Relaxed structures: Pbam Bi2Al4O9(010) on R-3 CaPtF6(01-12)

2 cells of Bi2Al4O9(010) on 3 of CaPtF6(01-12), with [001] along [01-1-1]; the film is strained by +1.8% and −1.2% in the plane and +0.0% along its normal. The learned potential PET-MAD placed the film on the substrate, for up to three pairs of terminations. DFT then relaxed up to 6 Å on each side of the interface, with the rest of the substrate held and the rest of the film rigid, and the same atoms of each slab alone.

The interface (40 Al, 20 Bi, 15 Ca, 90 F, 90 O and 15 Pt atoms), relaxed in r2SCAN+rVV10:
270
Lattice="0 5.7775 0 -15.2027 0 0 0 0 56" pbc="T T F"
F -11.739 0.218 7.315
F -6.671 0.218 7.315
F -1.604 0.218 7.315
F -13.318 3.914 8.332
F -8.251 3.914 8.332
F -3.183 3.914 8.332
F -14.137 0.809 8.383
F -9.07 0.809 8.383
F -4.002 0.809 8.383
Pt -12.578 5.602 8.979
Pt -7.51 5.602 8.979
Pt -2.443 5.602 8.979
Ca -15.062 2.684 9.107
Ca -9.995 2.684 9.107
Ca -4.927 2.684 9.107
F -11.855 1.51 9.622
F -6.787 1.51 9.622
F -1.72 1.51 9.622
F -11.02 4.605 9.561
F -5.953 4.605 9.561
F -0.885 4.605 9.561
F -13.42 5.184 10.718
F -8.353 5.184 10.718
F -3.285 5.184 10.718
F -14.318 2.327 11.141
F -9.25 2.327 11.141
F -4.182 2.327 11.141
F -10.844 0.303 12.213
F -5.777 0.303 12.213
F -0.709 0.303 12.213
F -11.681 2.965 12.173
F -6.614 2.965 12.173
F -1.546 2.965 12.173
Pt -10.135 1.999 12.839
Pt -5.067 1.999 12.839
Pt 0 1.999 12.839
Ca -12.669 4.888 12.839
Ca -7.601 4.888 12.839
Ca -2.534 4.888 12.839
F -13.639 1.044 13.499
F -8.571 1.044 13.499
F -3.504 1.044 13.499
F -14.494 3.704 13.458
F -9.427 3.704 13.458
F -4.359 3.704 13.458
F -10.991 1.666 14.557
F -5.923 1.666 14.557
F -0.856 1.666 14.557
F -11.813 4.555 14.907
F -6.746 4.555 14.907
F -1.678 4.555 14.907
F -13.377 2.516 16.005
F -8.31 2.516 16.005
F -3.242 2.516 16.005
F -14.233 5.176 15.964
F -9.165 5.176 15.964
F -4.098 5.176 15.964
Ca -10.135 1.333 16.624
Ca -5.067 1.333 16.624
Ca 0 1.333 16.624
Pt -12.669 4.221 16.624
Pt -7.601 4.221 16.624
Pt -2.534 4.221 16.624
F -11.961 0.149 17.242
F -6.893 0.149 17.242
F -1.825 0.149 17.242
F -11.105 3.267 17.283
F -6.037 3.267 17.283
F -0.97 3.267 17.283
F -13.525 3.888 18.341
F -8.457 3.888 18.341
F -3.389 3.888 18.341
F -14.347 1 18.691
F -9.279 1 18.691
F -4.212 1 18.691
F -11.699 1.621 19.749
F -6.631 1.621 19.749
F -1.564 1.621 19.749
F -10.843 4.739 19.79
F -5.776 4.739 19.79
F -0.708 4.739 19.79
Pt -10.133 0.654 20.417
Pt -5.07 0.674 20.369
Pt -0.007 0.665 20.389
Ca -7.596 3.544 20.42
Ca -12.655 3.561 20.406
Ca -2.514 3.558 20.406
F -14.55 2.423 20.89
F -4.39 2.391 20.936
F -3.439 5.562 20.918
F -9.413 2.353 21.038
F -13.64 5.5 21.014
F -8.57 5.461 21.022
F -6.027 0.404 22.04
F -0.863 0.247 22.093
F -10.912 0.302 22.153
F -1.944 2.742 22.528
F -12.213 3.622 22.642
F -7 3.455 22.748
F -4.362 4.166 22.826
F -14.095 1.592 23.23
F -8.477 0.995 23.442
F -9.583 3.685 23.624
F -4.051 1.496 23.771
Pt -3.149 3.212 23.968
F -14.501 4.268 24.09
Ca -5.704 5.527 24.094
Pt -8.033 2.702 24.24
Pt -13.104 2.917 24.211
F -2.24 4.906 24.219
Ca -0.467 0.477 24.333
F -11.715 1.556 24.372
Ca -10.215 5.641 24.653
F -6.497 1.722 24.938
F -1.847 2.231 25.072
F -7.573 4.431 25.069
F -12.045 4.244 25.192
F -4.429 3.898 25.298
F -9.095 1.929 25.655
F -14.068 2.08 25.69
O -10.429 0.079 27.138
Bi -3.591 1.831 27.183
Bi -11.283 2.014 27.183
O -2.536 0.116 27.431
O -2.375 3.077 28.24
O -9.966 3.155 28.246
Al -2.904 4.694 28.646
Al -10.543 4.779 28.566
O -12.316 4.665 28.947
O -4.705 4.654 28.937
O -12.275 1.734 29.042
O -4.698 1.717 29.022
Al -5.603 0.29 29.837
Al -5.576 3.26 29.834
Al -13.203 0.303 29.854
Al -13.18 3.275 29.864
O -9.698 5.291 30.021
O -14.373 4.69 30.239
O -6.78 4.681 30.207
O -2.148 5.147 30.163
O -14.287 1.806 30.271
O -6.701 1.799 30.25
Bi -10.484 1.706 31.027
Bi -2.899 1.669 31.02
Al -8.345 4.801 31.033
Al -0.726 4.77 31.089
O -12.219 0.343 31.404
O -4.642 0.335 31.404
O -12.201 3.275 31.392
O -4.611 3.258 31.382
O -8.429 3.316 32.059
O -0.796 3.293 32.1
O -8.346 0.408 32.159
O -0.725 0.402 32.177
Bi -14.398 1.878 32.431
Bi -6.81 1.896 32.398
Al -12.003 4.689 32.466
Al -4.402 4.675 32.459
O -10.375 4.723 33.084
O -2.775 4.718 33.089
O -10.428 1.812 33.198
O -2.829 1.806 33.19
Al -9.338 0.321 33.79
Al -1.736 0.321 33.79
Al -9.339 3.337 33.789
Al -1.737 3.337 33.789
O -13.135 4.713 33.783
O -5.534 4.713 33.783
O -8.246 1.827 34.342
O -0.645 1.827 34.342
O -8.293 4.72 34.497
O -0.692 4.72 34.497
Bi -11.884 1.838 35.129
Bi -4.283 1.838 35.129
Al -14.259 4.715 35.111
Al -6.657 4.715 35.111
O -10.318 0.38 35.449
O -2.716 0.38 35.449
O -10.318 3.275 35.452
O -2.716 3.275 35.452
O -14.107 0.377 36.165
O -6.506 0.377 36.165
O -14.105 3.276 36.168
O -6.504 3.276 36.168
Bi -8.072 1.835 36.499
Bi -0.471 1.835 36.499
Al -10.47 4.719 36.504
Al -2.868 4.719 36.504
O -12.106 4.72 37.121
O -4.504 4.72 37.121
O -12.049 1.833 37.291
O -4.448 1.833 37.291
Al -13.143 0.325 37.832
Al -5.542 0.325 37.832
Al -13.147 3.342 37.841
Al -5.546 3.342 37.841
O -9.346 4.723 37.832
O -1.744 4.723 37.832
O -14.234 1.834 38.39
O -6.633 1.834 38.39
O -14.185 4.726 38.552
O -6.583 4.726 38.552
Bi -10.601 1.829 39.18
Bi -3 1.829 39.18
Al -8.222 4.723 39.161
Al -0.621 4.723 39.161
O -12.165 0.386 39.496
O -4.564 0.386 39.496
O -12.169 3.285 39.501
O -4.568 3.285 39.501
O -8.372 0.384 40.218
O -0.771 0.384 40.218
O -8.376 3.29 40.222
O -0.774 3.29 40.222
Bi -14.41 1.827 40.547
Bi -6.809 1.827 40.547
Al -12.012 4.724 40.555
Al -4.411 4.724 40.555
O -10.377 4.716 41.174
O -2.775 4.716 41.174
O -10.435 1.832 41.345
O -2.833 1.832 41.345
Al -9.338 0.321 41.891
Al -1.736 0.321 41.891
Al -9.339 3.337 41.889
Al -1.737 3.337 41.889
O -13.135 4.713 41.883
O -5.534 4.713 41.883
O -8.246 1.827 42.442
O -0.645 1.827 42.442
O -8.291 4.708 42.584
O -0.689 4.708 42.584
Bi -11.892 1.771 43.233
Bi -4.291 1.771 43.233
Al -14.264 4.748 43.214
Al -6.663 4.748 43.214
O -10.338 3.239 43.495
O -2.737 3.239 43.495
O -10.266 0.357 43.581
O -2.665 0.357 43.581
O -14.056 0.387 44.29
O -6.454 0.387 44.29
O -14.035 3.306 44.276
O -6.434 3.306 44.276
Bi -8.196 1.977 44.63
Bi -0.595 1.977 44.63
Al -10.341 4.648 44.583
Al -2.74 4.648 44.583
O -11.98 1.851 45.381
O -4.379 1.851 45.381
O -8.92 4.215 45.495
O -1.319 4.215 45.495
O -11.879 4.741 45.452
O -4.277 4.741 45.452
Al -13.073 0.385 45.827
Al -5.472 0.385 45.827
Al -13.052 3.345 45.837
Al -5.451 3.345 45.837
O -13.884 1.901 46.744
O -6.283 1.901 46.744
O -13.945 4.766 46.709
O -6.343 4.766 46.709
Al -8.132 4.691 46.986
Al -0.531 4.691 46.986
O -8.692 0.536 47.338
O -1.091 0.536 47.338
O -8.396 3.506 48.233
O -0.795 3.506 48.233
Bi -15.104 1.725 48.495
Bi -7.502 1.725 48.495

The strained slab of Pbam Bi2Al4O9(010) alone (40 Al, 20 Bi and 90 O atoms), relaxed in r2SCAN+rVV10:
150
Lattice="0 5.7775 0 -15.2027 0 0 0 0 34.56" pbc="T T F"
Bi -11.196 1.746 6.615
Bi -3.595 1.746 6.615
O -10.257 3.498 6.904
O -2.656 3.499 6.903
O -9.992 0.546 7.735
O -2.391 0.546 7.734
Al -10.543 4.706 8.126
Al -2.942 4.706 8.126
O -12.38 1.915 8.385
O -4.778 1.915 8.384
O -12.334 4.778 8.398
O -4.733 4.778 8.397
Al -13.202 0.397 9.286
Al -5.6 0.397 9.286
Al -13.229 3.362 9.274
Al -5.628 3.362 9.274
O -9.76 4.255 9.627
O -2.159 4.255 9.626
O -14.306 1.865 9.728
O -6.704 1.865 9.728
O -14.399 4.758 9.666
O -6.798 4.757 9.666
Bi -10.489 1.994 10.478
Bi -2.888 1.994 10.478
Al -8.336 4.671 10.54
Al -0.735 4.671 10.54
O -12.217 0.405 10.823
O -4.616 0.406 10.823
O -12.244 3.326 10.835
O -4.643 3.325 10.835
O -8.406 0.377 11.544
O -0.804 0.377 11.544
O -8.325 3.266 11.631
O -0.723 3.266 11.631
Bi -14.39 1.789 11.876
Bi -6.789 1.789 11.876
Al -12.008 4.765 11.899
Al -4.407 4.765 11.899
O -10.381 4.731 12.535
O -2.78 4.731 12.536
O -10.431 1.871 12.636
O -2.83 1.871 12.636
Al -9.339 0.337 13.238
Al -1.737 0.337 13.238
Al -9.34 3.354 13.237
Al -1.739 3.354 13.237
O -13.136 4.729 13.231
O -5.535 4.729 13.231
O -8.248 1.843 13.789
O -0.646 1.843 13.789
O -8.294 4.736 13.945
O -0.693 4.736 13.945
Bi -11.886 1.854 14.576
Bi -4.284 1.854 14.576
Al -14.26 4.732 14.559
Al -6.659 4.732 14.559
O -10.319 0.396 14.897
O -2.717 0.396 14.897
O -10.319 3.291 14.9
O -2.718 3.291 14.9
O -14.108 0.394 15.612
O -6.507 0.394 15.612
O -14.106 3.292 15.615
O -6.505 3.292 15.615
Bi -8.074 1.852 15.947
Bi -0.472 1.852 15.947
Al -10.471 4.735 15.952
Al -2.869 4.735 15.952
O -12.107 4.736 16.569
O -4.505 4.736 16.569
O -12.05 1.85 16.739
O -4.449 1.85 16.739
Al -13.144 0.341 17.28
Al -5.543 0.341 17.28
Al -13.148 3.359 17.289
Al -5.547 3.359 17.289
O -9.347 4.74 17.28
O -1.746 4.74 17.28
O -14.235 1.851 17.838
O -6.634 1.851 17.838
O -14.186 4.742 18
O -6.585 4.742 18
Bi -10.602 1.845 18.628
Bi -3.001 1.845 18.628
Al -8.223 4.739 18.609
Al -0.622 4.739 18.609
O -12.166 0.403 18.944
O -4.565 0.403 18.944
O -12.171 3.301 18.948
O -4.569 3.301 18.948
O -8.373 0.4 19.666
O -0.772 0.4 19.666
O -8.377 3.306 19.669
O -0.775 3.306 19.669
Bi -14.411 1.843 19.995
Bi -6.81 1.843 19.995
Al -12.014 4.741 20.002
Al -4.412 4.741 20.002
O -10.378 4.732 20.622
O -2.777 4.732 20.622
O -10.436 1.849 20.793
O -2.835 1.849 20.793
Al -9.339 0.337 21.338
Al -1.737 0.337 21.338
Al -9.34 3.354 21.337
Al -1.739 3.354 21.337
O -13.136 4.729 21.331
O -5.535 4.729 21.331
O -8.248 1.843 21.89
O -0.646 1.843 21.89
O -8.292 4.724 22.032
O -0.691 4.724 22.032
Bi -11.893 1.788 22.68
Bi -4.292 1.788 22.68
Al -14.265 4.764 22.662
Al -6.664 4.764 22.662
O -10.339 3.255 22.942
O -2.738 3.255 22.942
O -10.268 0.373 23.028
O -2.666 0.373 23.028
O -14.057 0.404 23.737
O -6.456 0.404 23.737
O -14.037 3.322 23.724
O -6.435 3.322 23.724
Al -10.342 4.665 24.03
Al -2.741 4.665 24.03
Bi -8.198 1.993 24.078
Bi -0.596 1.993 24.078
O -11.981 1.867 24.829
O -4.38 1.867 24.829
O -8.921 4.231 24.943
O -1.32 4.231 24.943
O -11.88 4.757 24.899
O -4.279 4.757 24.899
Al -13.075 0.401 25.275
Al -5.473 0.401 25.275
Al -13.053 3.362 25.285
Al -5.452 3.362 25.285
O -13.885 1.917 26.192
O -6.284 1.917 26.192
O -13.946 4.782 26.157
O -6.345 4.782 26.157
Al -8.134 4.707 26.433
Al -0.532 4.707 26.433
O -8.693 0.552 26.786
O -1.092 0.552 26.786
O -8.397 3.522 27.681
O -0.796 3.522 27.681
Bi -15.105 1.742 27.943
Bi -7.503 1.742 27.943
